Relaxed structures: P42/mnm IrO2(100) on Cm AlGa3N4(010) [wurtzite (11-20)]

8 cells of IrO2(100) on 2 of AlGa3N4(010), with [011] along [001]; the film is strained by +4.3% and −4.5% in the plane and +0.7% along its normal. The learned potential PET-MAD placed the film on the substrate, for up to three pairs of terminations. DFT then relaxed up to 6 Å on each side of the interface, with the rest of the substrate held and the rest of the film rigid, and the same atoms of each slab alone.

The strained slab of P42/mnm IrO2(100) alone (48 Ir and 96 O atoms), relaxed in r2SCAN+rVV10:
144
Lattice="5.4754 0 0 0.0019 20.5485 0 0 0 26.88" pbc="T T F"
O 1.688 0.824 6.887
O 3.741 3.393 6.888
O 0.319 5.961 6.888
O 2.373 8.53 6.888
O 4.426 11.099 6.888
O 1.004 13.667 6.888
O 3.058 16.236 6.888
O 5.111 18.804 6.887
Ir 2.181 2.524 7.775
Ir 4.234 5.093 7.775
Ir 0.813 7.661 7.775
Ir 2.866 10.23 7.775
Ir 4.92 12.799 7.776
Ir 1.498 15.367 7.776
Ir 3.551 17.936 7.775
Ir 0.129 20.504 7.775
O 0.457 1.79 8.586
O 2.511 4.359 8.586
O 4.564 6.928 8.586
O 1.143 9.496 8.586
O 3.196 12.065 8.586
O 5.25 14.633 8.586
O 1.828 17.202 8.586
O 3.881 19.771 8.586
O 3.179 1.816 9.253
O 5.232 4.384 9.252
O 1.811 6.953 9.252
O 3.864 9.521 9.253
O 0.442 12.09 9.253
O 2.496 14.659 9.253
O 4.549 17.227 9.252
O 1.127 19.796 9.252
Ir 4.9 2.556 10.033
Ir 1.478 5.124 10.033
Ir 3.532 7.693 10.033
Ir 0.11 10.261 10.033
Ir 2.163 12.83 10.033
Ir 4.217 15.399 10.033
Ir 0.795 17.967 10.033
Ir 2.848 20.536 10.033
O 4.529 0.759 10.861
O 1.107 3.328 10.861
O 3.16 5.896 10.861
O 5.214 8.465 10.861
O 1.792 11.034 10.861
O 3.845 13.602 10.861
O 0.424 16.171 10.861
O 2.477 18.739 10.861
O 1.792 0.763 11.488
O 3.845 3.332 11.488
O 0.423 5.9 11.488
O 2.477 8.469 11.488
O 4.53 11.037 11.488
O 1.108 13.606 11.488
O 3.162 16.174 11.488
O 5.215 18.743 11.488
Ir 2.163 2.559 12.312
Ir 4.216 5.128 12.312
Ir 0.794 7.696 12.312
Ir 2.848 10.265 12.312
Ir 4.901 12.833 12.312
Ir 1.479 15.402 12.312
Ir 3.533 17.971 12.312
Ir 0.111 20.539 12.312
O 0.482 1.785 13.139
O 2.536 4.353 13.139
O 4.59 6.922 13.139
O 1.168 9.491 13.139
O 3.221 12.059 13.139
O 5.275 14.628 13.139
O 1.853 17.196 13.139
O 3.906 19.765 13.139
O 3.223 1.786 13.749
O 5.276 4.355 13.749
O 1.854 6.923 13.749
O 3.908 9.492 13.749
O 0.486 12.061 13.749
O 2.539 14.629 13.749
O 4.593 17.198 13.749
O 1.171 19.766 13.749
Ir 4.905 2.564 14.571
Ir 1.483 5.133 14.571
Ir 3.537 7.702 14.571
Ir 0.115 10.27 14.571
Ir 2.168 12.839 14.571
Ir 4.222 15.407 14.571
Ir 0.8 17.976 14.571
Ir 2.854 20.544 14.571
O 4.539 0.768 15.401
O 1.117 3.337 15.401
O 3.17 5.905 15.401
O 5.224 8.474 15.401
O 1.802 11.042 15.401
O 3.856 13.611 15.401
O 0.434 16.179 15.401
O 2.487 18.748 15.401
O 1.799 0.767 16.02
O 3.853 3.335 16.02
O 0.431 5.904 16.02
O 2.484 8.472 16.02
O 4.538 11.041 16.02
O 1.116 13.61 16.02
O 3.17 16.178 16.02
O 5.223 18.747 16.02
Ir 2.163 2.565 16.854
Ir 4.217 5.134 16.854
Ir 0.795 7.702 16.854
Ir 2.848 10.271 16.854
Ir 4.902 12.839 16.854
Ir 1.48 15.408 16.854
Ir 3.534 17.977 16.854
Ir 0.112 20.545 16.854
O 0.45 1.813 17.654
O 2.503 4.382 17.654
O 4.557 6.95 17.654
O 1.135 9.519 17.654
O 3.189 12.087 17.654
O 5.242 14.656 17.654
O 1.82 17.224 17.654
O 3.874 19.793 17.654
O 3.198 1.799 18.299
O 5.252 4.367 18.299
O 1.83 6.936 18.299
O 3.883 9.504 18.299
O 0.461 12.073 18.299
O 2.515 14.642 18.299
O 4.568 17.21 18.299
O 1.146 19.779 18.299
Ir 4.934 2.525 19.122
Ir 1.512 5.093 19.122
Ir 3.566 7.662 19.122
Ir 0.144 10.23 19.122
Ir 2.198 12.799 19.122
Ir 4.251 15.368 19.122
Ir 0.829 17.936 19.122
Ir 2.883 20.505 19.122
O 4.367 0.879 20.057
O 0.945 3.447 20.057
O 2.999 6.016 20.057
O 5.052 8.584 20.057
O 1.63 11.153 20.057
O 3.684 13.721 20.057
O 0.262 16.29 20.057
O 2.315 18.859 20.057
